Relaxed structures: In0.375Ga0.625As/In0.1875Al0.1875Ga0.625As0.4375P0.5625 on In0.25Al0.75As(001)

Each layer is strained to the substrate's lattice, and an alloy is one quasirandom cell.

Bulk In0.1875Al0.1875Ga0.625As0.4375P0.5625, strained in its (001) plane (3 Al, 7 As, 10 Ga, 3 In and 9 P atoms), relaxed in r2SCAN+rVV10:
32
Lattice="8.1614 0 0 0 8.1614 0 0 0 10.9266" pbc="T T T"
In 0.043 4.131 0.671
Ga 4.035 4.086 0.736
In 0.001 8.118 0.731
Ga 4.074 8.157 0.783
P 2.133 8.15 2.134
P 6.024 8.15 2.134
P 2.117 4.094 2.158
As 6.046 4.093 2.159
Ga 2.048 2.016 3.414
Al 6.131 1.974 3.442
Ga 2.088 6.147 3.452
Ga 6.077 6.188 3.483
P 0.012 1.918 4.688
P 0.009 6.235 4.691
As 4.081 2.026 4.818
P 4.075 6.143 4.813
In 8.157 4.08 6.049
Ga 4.078 4.14 6.109
Al 0.009 8.153 6.117
Ga 4.072 8.11 6.176
As 2.125 4.094 7.548
P 2.042 8.144 7.456
P 6.119 8.145 7.456
As 6.028 4.092 7.553
Ga 2.091 1.966 8.809
Al 6.073 1.971 8.814
Ga 2.034 6.193 8.849
Ga 6.122 6.184 8.856
As 0.003 2.02 10.083
P 0.003 6.149 10.084
As 4.076 2.007 10.282
As 4.07 6.155 10.277

A superlattice of the two layers (4 Al, 33 As, 30 Ga, 14 In and 15 P atoms), relaxed in r2SCAN:
96
Lattice="8.1614 0 0 0 8.1614 0 0 0 33.9726" pbc="T T T"
Ga 0.004 4.13 0.605
Ga 4.081 4.159 0.695
In 0.016 8.131 0.68
Ga 4.07 8.076 0.717
As 2.023 4.181 2.042
As 6.142 4.178 2.039
As 2.141 8.059 2.19
As 6.027 8.058 2.166
In 2.078 2.085 3.598
In 6.085 2.078 3.59
Ga 2.061 6.073 3.605
Ga 6.103 6.076 3.596
As -0.001 6.111 4.957
As 8.16 2.033 5.119
As 4.084 6.008 5.052
As 4.084 2.148 5.236
Ga 4.082 4.121 6.644
In 8.16 4.115 6.64
In 0 8.112 6.641
In 4.081 8.117 6.635
As 2.141 4.1 8.14
As 6.02 4.1 8.14
As 2.041 8.156 8.255
As 6.12 8.156 8.255
Ga 2.071 2.082 9.58
Ga 6.089 2.083 9.578
Ga 2.069 6.093 9.574
Ga 6.09 6.092 9.572
As 8.159 2.156 10.94
As 8.158 6.019 10.895
As 4.081 2.046 11.028
As 4.081 6.12 10.983
Ga 4.079 4.113 12.394
Ga 8.159 4.12 12.419
Ga 4.084 8.132 12.393
In 8.152 8.142 12.406
As 2.06 4.167 13.797
As 6.097 4.166 13.799
As 2.151 8.076 13.864
As 6.003 8.078 13.888
In 2.104 2.056 15.336
Ga 2.101 6.107 15.306
Ga 6.052 6.095 15.322
In 6.049 2.069 15.355
As 0.003 6.121 16.594
As 0.004 2.038 16.819
As 4.066 6.095 16.837
As 4.067 2.057 17.037
In 0.042 4.149 18.291
In -0.001 8.09 18.298
Ga 4.074 8.116 18.315
Ga 4.032 4.123 18.362
P 2.14 8.121 19.696
P 6.016 8.123 19.697
P 2.115 4.112 19.773
As 6.045 4.11 19.771
Ga 2.054 2.002 20.985
Al 6.125 1.96 21.009
Ga 2.087 6.152 21.06
Ga 6.078 6.193 21.09
P 0.01 1.909 22.258
P 0.008 6.237 22.296
As 4.083 2.019 22.4
P 4.075 6.147 22.417
In 8.157 4.07 23.64
Ga 4.079 4.135 23.701
Al 0.009 8.158 23.706
Ga 4.072 8.113 23.771
P 2.039 8.148 25.044
P 6.123 8.148 25.046
As 2.127 4.092 25.145
As 6.028 4.09 25.151
Ga 2.094 1.958 26.404
Al 6.075 1.964 26.407
Ga 2.034 6.202 26.444
Ga 6.126 6.194 26.453
As 0.005 2.012 27.674
P 0.006 6.157 27.689
As 4.079 1.985 27.874
As 4.071 6.174 27.879
In 0.043 4.123 29.183
Ga 4.036 4.078 29.213
In 0.003 8.127 29.27
Ga 4.077 0.001 29.352
P 2.139 4.085 30.636
As 6.026 4.077 30.636
P 2.116 8.16 30.707
P 6.047 8.159 30.71
Al 6.135 2.016 31.995
Ga 2.048 2.062 31.962
Ga 2.093 6.103 31.956
Ga 6.078 6.139 31.988
P 0.015 2.129 33.248
P 0.012 6.045 33.176
P 4.077 6.123 33.316
As 4.082 2.033 33.381
